Relaxed structures from a DFT study of the reaction SbH3(g) → SbH2* + H* (dissociative adsorption) at two neighbouring rebonded atoms at a step's foot (bare Si and bare Si) on clean Si(001)-2×1 with rebonded SB steps

They can include metastable forms and reference structures, such as a clean host or a free molecule. Learned potentials proposed many of the starting structures, and made any amorphous part.

A slab (H67SbSi204), relaxed in r2SCAN+rVV10 with the first 128 atoms held:
272
Lattice="15.3748 0 0 0 30.7495 0 0 0 25" pbc="T T F"
H 1.922 0.789 6
H 5.766 0.789 6
H 9.609 0.789 6
H 13.453 0.789 6
H 1.922 3.055 6
H 5.766 3.055 6
H 9.609 3.055 6
H 13.453 3.055 6
H 1.922 4.633 6
H 5.766 4.633 6
H 9.609 4.633 6
H 13.453 4.633 6
H 1.922 6.899 6
H 5.766 6.899 6
H 9.609 6.899 6
H 13.453 6.899 6
H 1.922 8.476 6
H 5.766 8.476 6
H 9.609 8.476 6
H 13.453 8.476 6
H 1.922 10.742 6
H 5.766 10.742 6
H 9.609 10.742 6
H 13.453 10.742 6
H 1.922 12.32 6
H 5.766 12.32 6
H 9.609 12.32 6
H 13.453 12.32 6
H 1.922 14.586 6
H 5.766 14.586 6
H 9.609 14.586 6
H 13.453 14.586 6
H 1.922 16.164 6
H 5.766 16.164 6
H 9.609 16.164 6
H 13.453 16.164 6
H 1.922 18.43 6
H 5.766 18.43 6
H 9.609 18.43 6
H 13.453 18.43 6
H 1.922 20.007 6
H 5.766 20.007 6
H 9.609 20.007 6
H 13.453 20.007 6
H 1.922 22.273 6
H 5.766 22.273 6
H 9.609 22.273 6
H 13.453 22.273 6
H 1.922 23.851 6
H 5.766 23.851 6
H 9.609 23.851 6
H 13.453 23.851 6
H 1.922 26.117 6
H 5.766 26.117 6
H 9.609 26.117 6
H 13.453 26.117 6
H 1.922 27.695 6
H 5.766 27.695 6
H 9.609 27.695 6
H 13.453 27.695 6
H 1.922 29.961 6
H 5.766 29.961 6
H 9.609 29.961 6
H 13.453 29.961 6
Si 1.922 1.922 6.968
Si 5.766 1.922 6.968
Si 9.609 1.922 6.968
Si 13.453 1.922 6.968
Si 1.922 5.766 6.968
Si 5.766 5.766 6.968
Si 9.609 5.766 6.968
Si 13.453 5.766 6.968
Si 1.922 9.609 6.968
Si 5.766 9.609 6.968
Si 9.609 9.609 6.968
Si 13.453 9.609 6.968
Si 1.922 13.453 6.968
Si 5.766 13.453 6.968
Si 9.609 13.453 6.968
Si 13.453 13.453 6.968
Si 1.922 17.297 6.968
Si 5.766 17.297 6.968
Si 9.609 17.297 6.968
Si 13.453 17.297 6.968
Si 1.922 21.14 6.968
Si 5.766 21.14 6.968
Si 9.609 21.14 6.968
Si 13.453 21.14 6.968
Si 1.922 24.984 6.968
Si 5.766 24.984 6.968
Si 9.609 24.984 6.968
Si 13.453 24.984 6.968
Si 1.922 28.828 6.968
Si 5.766 28.828 6.968
Si 9.609 28.828 6.968
Si 13.453 28.828 6.968
Si 0 1.922 8.327
Si 3.844 1.922 8.327
Si 7.687 1.922 8.327
Si 11.531 1.922 8.327
Si 0 5.766 8.327
Si 3.844 5.766 8.327
Si 7.687 5.766 8.327
Si 11.531 5.766 8.327
Si 0 9.609 8.327
Si 3.844 9.609 8.327
Si 7.687 9.609 8.327
Si 11.531 9.609 8.327
Si 0 13.453 8.327
Si 3.844 13.453 8.327
Si 7.687 13.453 8.327
Si 11.531 13.453 8.327
Si 0 17.297 8.327
Si 3.844 17.297 8.327
Si 7.687 17.297 8.327
Si 11.531 17.297 8.327
Si 0 21.14 8.327
Si 3.844 21.14 8.327
Si 7.687 21.14 8.327
Si 11.531 21.14 8.327
Si 0 24.984 8.327
Si 3.844 24.984 8.327
Si 7.687 24.984 8.327
Si 11.531 24.984 8.327
Si 0 28.828 8.327
Si 3.844 28.828 8.327
Si 7.687 28.828 8.327
Si 11.531 28.828 8.327
Si 0 3.834 9.616
Si 7.685 3.833 9.616
Si 3.844 3.854 9.615
Si 11.528 3.853 9.615
Si 0.017 11.528 9.627
Si 3.874 11.517 9.619
Si 7.678 11.526 9.611
Si 11.558 11.521 9.6
Si 0.013 26.907 9.618
Si 3.891 26.923 9.618
Si 7.701 26.907 9.618
Si 11.579 26.923 9.618
Si 3.862 15.374 9.679
Si 7.659 15.374 9.676
Si 11.54 15.375 9.674
Si 15.345 15.374 9.674
Si 3.874 19.218 9.716
Si 7.656 19.218 9.711
Si 11.559 19.218 9.717
Si 15.341 19.218 9.712
Si 3.853 23.06 9.674
Si 7.652 23.063 9.67
Si 11.541 23.061 9.673
Si 15.341 23.063 9.671
Si 0.008 7.704 9.794
Si 3.85 7.712 9.788
Si 7.681 7.702 9.795
Si 11.524 7.711 9.782
Si 3.84 30.736 9.793
Si 7.685 30.724 9.783
Si 11.527 30.736 9.793
Si 15.372 30.724 9.783
Si 1.922 3.843 10.938
Si 5.765 3.847 10.943
Si 9.607 3.84 10.94
Si 13.451 3.842 10.937
Si 1.95 11.497 10.923
Si 9.628 11.458 10.851
Si 13.467 11.573 10.939
Si 1.955 26.945 10.887
Si 9.643 26.944 10.886
Si 5.776 11.551 10.951
Si 9.599 15.341 10.973
Si 1.911 15.355 10.967
Si 1.916 19.219 11.011
Si 9.603 19.213 11.016
Si 1.907 23.08 10.964
Si 9.593 23.079 10.96
Si 5.803 26.868 10.97
Si 13.491 26.868 10.97
Si 5.759 15.395 11.091
Si 13.438 15.414 11.079
Si 5.748 23.027 11.081
Si 13.437 23.028 11.079
Si 1.93 7.734 11.237
Si 9.607 7.725 11.23
Si 13.449 7.733 11.215
Si 5.764 7.767 11.242
Si 5.768 19.219 11.184
Si 13.452 19.219 11.187
Si 1.911 30.702 11.228
Si 5.768 30.688 11.226
Si 9.598 30.701 11.228
Si 13.455 30.687 11.226
Si 9.6 13.345 12.17
Si 1.94 13.4 12.235
Si 1.926 25.049 12.204
Si 9.61 25.048 12.203
Si 13.431 13.446 12.346
Si 1.905 17.266 12.31
Si 9.594 17.254 12.323
Si 1.901 21.171 12.314
Si 9.585 21.172 12.308
Si 5.765 13.423 12.355
Si 5.733 24.986 12.357
Si 13.421 24.986 12.357
Si 1.815 2.01 12.456
Si 5.868 2.002 12.456
Si 9.497 2.007 12.46
Si 13.552 2.002 12.453
Si 2.034 5.675 12.46
Si 5.661 5.692 12.456
Si 9.712 5.671 12.459
Si 13.345 5.679 12.458
Si 5.72 9.848 12.533
Si 9.59 9.803 12.491
Si 13.436 9.813 12.504
Si 1.998 28.644 12.538
Si 9.685 28.642 12.537
Si 2.033 9.778 12.584
Si 5.776 17.255 12.557
Si 13.461 17.256 12.565
Si 5.777 21.181 12.561
Si 13.462 21.185 12.559
Si 5.661 28.627 12.553
Si 13.347 28.627 12.552
Si 3.844 2.901 13.193
Si 11.526 2.899 13.194
Si 0.001 4.786 13.189
Si 7.681 4.782 13.193
Si 7.679 27.731 13.347
Si 15.367 27.734 13.348
Si 0.046 10.707 13.412
Si 3.833 12.923 13.626
Si 11.475 12.997 13.58
Si 7.746 13.056 13.578
Si 0.035 13.152 13.58
Si 0.036 25.279 13.571
Si 7.722 25.279 13.573
Si 3.801 25.506 13.614
Si 11.489 25.512 13.612
Si 11.501 10.531 13.708
Si 7.681 10.553 13.721
Si 0.109 17.11 13.834
Si 3.747 17.125 13.797
Si 7.79 17.132 13.845
Si 11.433 17.15 13.82
Si 0.106 21.335 13.836
Si 3.744 21.313 13.798
Si 7.796 21.341 13.838
Si 11.428 21.333 13.793
Si 7.681 2.553 13.909
Si 15.369 2.559 13.898
Si 3.85 5.129 13.908
Si 11.529 5.129 13.909
Si 3.873 10.437 13.954
Si 3.813 27.996 13.985
Si 11.499 27.999 13.986
Si 2.904 14.935 14.403
Si 2.874 23.493 14.406
Si 10.548 23.508 14.402
Si 10.554 15.001 14.467
Si 2.905 19.218 14.543
Si 10.587 19.246 14.543
Si 0.685 19.221 14.822
Si 8.369 19.238 14.848
Si 8.334 15.009 14.908
Si 0.669 15.024 14.997
Si 0.651 23.416 15.02
Si 8.327 23.422 15.04
H 11.515 10.043 15.117
H 7.598 7.994 15.463
Sb 7.831 9.565 16.122
H 6.14 9.76 16.326

A slab (H67SbSi204), relaxed in r2SCAN+rVV10 with the first 128 atoms held:
272
Lattice="15.3748 0 0 0 30.7495 0 0 0 25" pbc="T T F"
H 1.922 0.789 6
H 5.766 0.789 6
H 9.609 0.789 6
H 13.453 0.789 6
H 1.922 3.055 6
H 5.766 3.055 6
H 9.609 3.055 6
H 13.453 3.055 6
H 1.922 4.633 6
H 5.766 4.633 6
H 9.609 4.633 6
H 13.453 4.633 6
H 1.922 6.899 6
H 5.766 6.899 6
H 9.609 6.899 6
H 13.453 6.899 6
H 1.922 8.476 6
H 5.766 8.476 6
H 9.609 8.476 6
H 13.453 8.476 6
H 1.922 10.742 6
H 5.766 10.742 6
H 9.609 10.742 6
H 13.453 10.742 6
H 1.922 12.32 6
H 5.766 12.32 6
H 9.609 12.32 6
H 13.453 12.32 6
H 1.922 14.586 6
H 5.766 14.586 6
H 9.609 14.586 6
H 13.453 14.586 6
H 1.922 16.164 6
H 5.766 16.164 6
H 9.609 16.164 6
H 13.453 16.164 6
H 1.922 18.43 6
H 5.766 18.43 6
H 9.609 18.43 6
H 13.453 18.43 6
H 1.922 20.007 6
H 5.766 20.007 6
H 9.609 20.007 6
H 13.453 20.007 6
H 1.922 22.273 6
H 5.766 22.273 6
H 9.609 22.273 6
H 13.453 22.273 6
H 1.922 23.851 6
H 5.766 23.851 6
H 9.609 23.851 6
H 13.453 23.851 6
H 1.922 26.117 6
H 5.766 26.117 6
H 9.609 26.117 6
H 13.453 26.117 6
H 1.922 27.695 6
H 5.766 27.695 6
H 9.609 27.695 6
H 13.453 27.695 6
H 1.922 29.961 6
H 5.766 29.961 6
H 9.609 29.961 6
H 13.453 29.961 6
Si 1.922 1.922 6.968
Si 5.766 1.922 6.968
Si 9.609 1.922 6.968
Si 13.453 1.922 6.968
Si 1.922 5.766 6.968
Si 5.766 5.766 6.968
Si 9.609 5.766 6.968
Si 13.453 5.766 6.968
Si 1.922 9.609 6.968
Si 5.766 9.609 6.968
Si 9.609 9.609 6.968
Si 13.453 9.609 6.968
Si 1.922 13.453 6.968
Si 5.766 13.453 6.968
Si 9.609 13.453 6.968
Si 13.453 13.453 6.968
Si 1.922 17.297 6.968
Si 5.766 17.297 6.968
Si 9.609 17.297 6.968
Si 13.453 17.297 6.968
Si 1.922 21.14 6.968
Si 5.766 21.14 6.968
Si 9.609 21.14 6.968
Si 13.453 21.14 6.968
Si 1.922 24.984 6.968
Si 5.766 24.984 6.968
Si 9.609 24.984 6.968
Si 13.453 24.984 6.968
Si 1.922 28.828 6.968
Si 5.766 28.828 6.968
Si 9.609 28.828 6.968
Si 13.453 28.828 6.968
Si 0 1.922 8.327
Si 3.844 1.922 8.327
Si 7.687 1.922 8.327
Si 11.531 1.922 8.327
Si 0 5.766 8.327
Si 3.844 5.766 8.327
Si 7.687 5.766 8.327
Si 11.531 5.766 8.327
Si 0 9.609 8.327
Si 3.844 9.609 8.327
Si 7.687 9.609 8.327
Si 11.531 9.609 8.327
Si 0 13.453 8.327
Si 3.844 13.453 8.327
Si 7.687 13.453 8.327
Si 11.531 13.453 8.327
Si 0 17.297 8.327
Si 3.844 17.297 8.327
Si 7.687 17.297 8.327
Si 11.531 17.297 8.327
Si 0 21.14 8.327
Si 3.844 21.14 8.327
Si 7.687 21.14 8.327
Si 11.531 21.14 8.327
Si 0 24.984 8.327
Si 3.844 24.984 8.327
Si 7.687 24.984 8.327
Si 11.531 24.984 8.327
Si 0 28.828 8.327
Si 3.844 28.828 8.327
Si 7.687 28.828 8.327
Si 11.531 28.828 8.327
Si -0.001 3.834 9.616
Si 7.686 3.833 9.616
Si 3.844 3.854 9.615
Si 11.529 3.853 9.615
Si 0.019 11.528 9.626
Si 3.877 11.516 9.622
Si 7.679 11.526 9.611
Si 11.557 11.52 9.602
Si 0.013 26.908 9.618
Si 3.89 26.923 9.618
Si 7.7 26.907 9.618
Si 11.579 26.923 9.618
Si 3.86 15.374 9.679
Si 7.657 15.374 9.674
Si 11.541 15.375 9.674
Si 15.346 15.375 9.673
Si 3.874 19.218 9.716
Si 7.656 19.218 9.711
Si 11.559 19.218 9.717
Si 15.341 19.218 9.711
Si 3.853 23.061 9.674
Si 7.652 23.063 9.671
Si 11.542 23.061 9.673
Si 15.341 23.063 9.671
Si 0.007 7.704 9.794
Si 3.849 7.713 9.788
Si 7.681 7.703 9.795
Si 11.524 7.711 9.781
Si 3.84 30.736 9.793
Si 7.685 30.724 9.783
Si 11.527 30.736 9.793
Si 15.372 30.724 9.783
Si 1.922 3.844 10.938
Si 5.765 3.846 10.942
Si 9.607 3.839 10.939
Si 13.451 3.842 10.938
Si 1.951 11.497 10.922
Si 9.627 11.457 10.855
Si 13.47 11.574 10.937
Si 1.955 26.945 10.887
Si 9.643 26.944 10.886
Si 5.779 11.551 10.956
Si 9.598 15.344 10.969
Si 1.91 15.354 10.967
Si 1.915 19.218 11.011
Si 9.603 19.214 11.016
Si 1.907 23.08 10.964
Si 9.594 23.079 10.96
Si 5.802 26.867 10.97
Si 13.491 26.868 10.97
Si 5.757 15.396 11.09
Si 13.439 15.415 11.077
Si 5.748 23.026 11.08
Si 13.437 23.028 11.079
Si 1.929 7.737 11.237
Si 9.608 7.726 11.23
Si 13.448 7.733 11.215
Si 5.763 7.769 11.242
Si 5.768 19.218 11.185
Si 13.453 19.22 11.187
Si 1.911 30.702 11.228
Si 5.768 30.687 11.226
Si 9.598 30.7 11.228
Si 13.455 30.687 11.226
Si 1.938 13.398 12.234
Si 9.595 13.35 12.168
Si 1.926 25.049 12.204
Si 9.61 25.048 12.203
Si 13.433 13.447 12.342
Si 1.905 17.265 12.31
Si 9.594 17.254 12.323
Si 1.901 21.171 12.313
Si 9.586 21.172 12.308
Si 5.763 13.425 12.356
Si 5.733 24.986 12.357
Si 13.421 24.986 12.357
Si 1.815 2.01 12.456
Si 5.868 2.002 12.455
Si 9.499 2.006 12.459
Si 13.553 2.002 12.454
Si 2.032 5.676 12.459
Si 5.661 5.692 12.454
Si 9.715 5.671 12.458
Si 13.344 5.679 12.459
Si 5.718 9.848 12.546
Si 9.593 9.802 12.498
Si 13.427 9.814 12.5
Si 1.998 28.644 12.538
Si 9.686 28.642 12.537
Si 2.027 9.782 12.582
Si 5.775 17.254 12.558
Si 13.462 17.257 12.564
Si 5.777 21.181 12.56
Si 13.462 21.184 12.559
Si 5.66 28.626 12.552
Si 13.348 28.627 12.552
Si 3.844 2.902 13.193
Si 11.528 2.9 13.193
Si 0 4.787 13.189
Si 7.682 4.784 13.189
Si 7.679 27.731 13.347
Si 15.367 27.734 13.348
Si 0.038 10.702 13.415
Si 3.83 12.923 13.626
Si 11.475 12.999 13.57
Si 0.034 13.147 13.58
Si 7.744 13.064 13.58
Si 0.036 25.278 13.571
Si 7.722 25.279 13.572
Si 3.801 25.505 13.614
Si 11.489 25.511 13.612
Si 11.5 10.532 13.72
Si 7.683 10.568 13.715
Si 0.109 17.111 13.834
Si 3.746 17.124 13.798
Si 7.791 17.13 13.846
Si 11.434 17.149 13.818
Si 0.106 21.334 13.837
Si 3.744 21.312 13.798
Si 7.796 21.34 13.837
Si 11.428 21.331 13.794
Si 7.682 2.556 13.904
Si 15.37 2.559 13.9
Si 3.849 5.13 13.905
Si 11.529 5.128 13.912
Si 3.865 10.436 13.964
Si 3.813 27.996 13.985
Si 11.499 27.999 13.986
Si 2.9 14.935 14.405
Si 2.874 23.492 14.406
Si 10.55 23.506 14.403
Si 10.562 14.996 14.465
Si 2.904 19.218 14.542
Si 10.586 19.244 14.542
Si 0.684 19.221 14.826
Si 8.367 19.237 14.849
Si 8.341 15.01 14.912
Si 0.666 15.022 14.992
Si 0.65 23.415 15.02
Si 8.329 23.421 15.037
H 7.73 10.07 15.123
Sb 11.551 9.582 16.132
H 12.821 10.663 16.533
H 10.376 10.726 16.629

A slab (H67SbSi204), relaxed in r2SCAN+rVV10 with the first 128 atoms held:
272
Lattice="15.3748 0 0 0 30.7495 0 0 0 25" pbc="T T F"
H 1.922 0.789 6
H 5.766 0.789 6
H 9.609 0.789 6
H 13.453 0.789 6
H 1.922 3.055 6
H 5.766 3.055 6
H 9.609 3.055 6
H 13.453 3.055 6
H 1.922 4.633 6
H 5.766 4.633 6
H 9.609 4.633 6
H 13.453 4.633 6
H 1.922 6.899 6
H 5.766 6.899 6
H 9.609 6.899 6
H 13.453 6.899 6
H 1.922 8.476 6
H 5.766 8.476 6
H 9.609 8.476 6
H 13.453 8.476 6
H 1.922 10.742 6
H 5.766 10.742 6
H 9.609 10.742 6
H 13.453 10.742 6
H 1.922 12.32 6
H 5.766 12.32 6
H 9.609 12.32 6
H 13.453 12.32 6
H 1.922 14.586 6
H 5.766 14.586 6
H 9.609 14.586 6
H 13.453 14.586 6
H 1.922 16.164 6
H 5.766 16.164 6
H 9.609 16.164 6
H 13.453 16.164 6
H 1.922 18.43 6
H 5.766 18.43 6
H 9.609 18.43 6
H 13.453 18.43 6
H 1.922 20.007 6
H 5.766 20.007 6
H 9.609 20.007 6
H 13.453 20.007 6
H 1.922 22.273 6
H 5.766 22.273 6
H 9.609 22.273 6
H 13.453 22.273 6
H 1.922 23.851 6
H 5.766 23.851 6
H 9.609 23.851 6
H 13.453 23.851 6
H 1.922 26.117 6
H 5.766 26.117 6
H 9.609 26.117 6
H 13.453 26.117 6
H 1.922 27.695 6
H 5.766 27.695 6
H 9.609 27.695 6
H 13.453 27.695 6
H 1.922 29.961 6
H 5.766 29.961 6
H 9.609 29.961 6
H 13.453 29.961 6
Si 1.922 1.922 6.968
Si 5.766 1.922 6.968
Si 9.609 1.922 6.968
Si 13.453 1.922 6.968
Si 1.922 5.766 6.968
Si 5.766 5.766 6.968
Si 9.609 5.766 6.968
Si 13.453 5.766 6.968
Si 1.922 9.609 6.968
Si 5.766 9.609 6.968
Si 9.609 9.609 6.968
Si 13.453 9.609 6.968
Si 1.922 13.453 6.968
Si 5.766 13.453 6.968
Si 9.609 13.453 6.968
Si 13.453 13.453 6.968
Si 1.922 17.297 6.968
Si 5.766 17.297 6.968
Si 9.609 17.297 6.968
Si 13.453 17.297 6.968
Si 1.922 21.14 6.968
Si 5.766 21.14 6.968
Si 9.609 21.14 6.968
Si 13.453 21.14 6.968
Si 1.922 24.984 6.968
Si 5.766 24.984 6.968
Si 9.609 24.984 6.968
Si 13.453 24.984 6.968
Si 1.922 28.828 6.968
Si 5.766 28.828 6.968
Si 9.609 28.828 6.968
Si 13.453 28.828 6.968
Si 0 1.922 8.327
Si 3.844 1.922 8.327
Si 7.687 1.922 8.327
Si 11.531 1.922 8.327
Si 0 5.766 8.327
Si 3.844 5.766 8.327
Si 7.687 5.766 8.327
Si 11.531 5.766 8.327
Si 0 9.609 8.327
Si 3.844 9.609 8.327
Si 7.687 9.609 8.327
Si 11.531 9.609 8.327
Si 0 13.453 8.327
Si 3.844 13.453 8.327
Si 7.687 13.453 8.327
Si 11.531 13.453 8.327
Si 0 17.297 8.327
Si 3.844 17.297 8.327
Si 7.687 17.297 8.327
Si 11.531 17.297 8.327
Si 0 21.14 8.327
Si 3.844 21.14 8.327
Si 7.687 21.14 8.327
Si 11.531 21.14 8.327
Si 0 24.984 8.327
Si 3.844 24.984 8.327
Si 7.687 24.984 8.327
Si 11.531 24.984 8.327
Si 0 28.828 8.327
Si 3.844 28.828 8.327
Si 7.687 28.828 8.327
Si 11.531 28.828 8.327
Si -0.001 3.834 9.617
Si 7.686 3.833 9.616
Si 3.844 3.854 9.615
Si 11.529 3.853 9.615
Si 0.02 11.529 9.624
Si 3.877 11.516 9.622
Si 7.678 11.527 9.611
Si 11.555 11.52 9.602
Si 0.014 26.907 9.618
Si 3.891 26.923 9.618
Si 7.701 26.907 9.618
Si 11.579 26.923 9.618
Si 3.86 15.374 9.679
Si 7.659 15.374 9.676
Si 11.541 15.375 9.674
Si 15.345 15.374 9.673
Si 3.874 19.218 9.716
Si 7.656 19.218 9.711
Si 11.559 19.218 9.717
Si 15.341 19.218 9.711
Si 3.853 23.061 9.674
Si 7.652 23.063 9.671
Si 11.541 23.061 9.673
Si 15.341 23.063 9.671
Si 0.007 7.704 9.794
Si 3.849 7.713 9.788
Si 7.681 7.702 9.795
Si 11.523 7.711 9.782
Si 3.84 30.736 9.793
Si 7.684 30.724 9.783
Si 11.527 30.736 9.793
Si 15.372 30.724 9.783
Si 1.922 3.844 10.938
Si 5.765 3.846 10.941
Si 9.608 3.838 10.94
Si 13.45 3.843 10.94
Si 1.951 11.498 10.922
Si 9.625 11.454 10.856
Si 13.471 11.578 10.931
Si 1.955 26.945 10.887
Si 9.643 26.943 10.886
Si 5.779 11.552 10.955
Si 9.599 15.341 10.972
Si 1.91 15.354 10.967
Si 1.916 19.219 11.011
Si 9.603 19.213 11.015
Si 1.907 23.08 10.964
Si 9.594 23.079 10.96
Si 5.803 26.868 10.97
Si 13.491 26.868 10.97
Si 5.758 15.396 11.09
Si 13.438 15.415 11.079
Si 5.748 23.027 11.08
Si 13.437 23.028 11.079
Si 1.929 7.736 11.236
Si 9.608 7.724 11.231
Si 13.447 7.733 11.215
Si 5.763 7.769 11.242
Si 5.769 19.218 11.185
Si 13.453 19.22 11.187
Si 1.911 30.702 11.228
Si 5.767 30.687 11.226
Si 9.597 30.699 11.227
Si 13.455 30.686 11.225
Si 9.596 13.345 12.171
Si 1.939 13.399 12.234
Si 1.926 25.049 12.204
Si 9.61 25.048 12.203
Si 13.432 13.446 12.343
Si 1.905 17.266 12.31
Si 9.595 17.254 12.323
Si 1.901 21.171 12.313
Si 9.586 21.171 12.309
Si 5.764 13.426 12.356
Si 5.733 24.986 12.357
Si 13.421 24.987 12.357
Si 1.814 2.01 12.456
Si 5.867 2.002 12.454
Si 9.498 2.004 12.458
Si 13.553 2.001 12.453
Si 2.032 5.676 12.459
Si 5.661 5.692 12.454
Si 9.714 5.669 12.458
Si 13.344 5.681 12.461
Si 5.72 9.849 12.543
Si 9.589 9.799 12.5
Si 13.431 9.819 12.491
Si 1.998 28.644 12.538
Si 9.685 28.642 12.537
Si 2.027 9.781 12.582
Si 5.776 17.254 12.558
Si 13.461 17.258 12.564
Si 5.777 21.182 12.56
Si 13.462 21.185 12.56
Si 5.66 28.627 12.553
Si 13.348 28.627 12.552
Si 3.843 2.902 13.192
Si 11.527 2.895 13.191
Si 0 4.787 13.189
Si 7.681 4.782 13.189
Si 7.679 27.731 13.347
Si 15.367 27.734 13.348
Si 0.038 10.703 13.415
Si 3.83 12.924 13.626
Si 11.476 12.991 13.575
Si 0.034 13.148 13.579
Si 7.744 13.063 13.581
Si 0.036 25.279 13.571
Si 7.722 25.279 13.572
Si 3.801 25.506 13.614
Si 11.489 25.512 13.613
Si 11.503 10.52 13.716
Si 7.681 10.567 13.72
Si 0.109 17.112 13.833
Si 3.746 17.124 13.798
Si 7.791 17.129 13.846
Si 11.434 17.151 13.818
Si 0.107 21.335 13.837
Si 3.744 21.313 13.798
Si 7.796 21.342 13.837
Si 11.428 21.333 13.794
Si 7.681 2.553 13.905
Si 15.369 2.559 13.898
Si 3.849 5.13 13.905
Si 11.528 5.124 13.91
Si 3.867 10.437 13.959
Si 3.813 27.996 13.985
Si 11.499 27.999 13.986
Si 2.9 14.935 14.405
Si 2.874 23.493 14.406
Si 10.549 23.508 14.402
Si 10.562 14.996 14.462
Si 2.906 19.218 14.543
Si 10.588 19.246 14.543
Si 0.686 19.222 14.824
Si 8.369 19.237 14.843
Si 8.342 15.011 14.913
Si 0.664 15.023 14.992
Si 0.65 23.416 15.021
Si 8.328 23.422 15.04
H 7.705 10.068 15.127
H 11.658 8 15.492
Sb 11.739 9.596 16.125
H 10.042 9.632 16.36
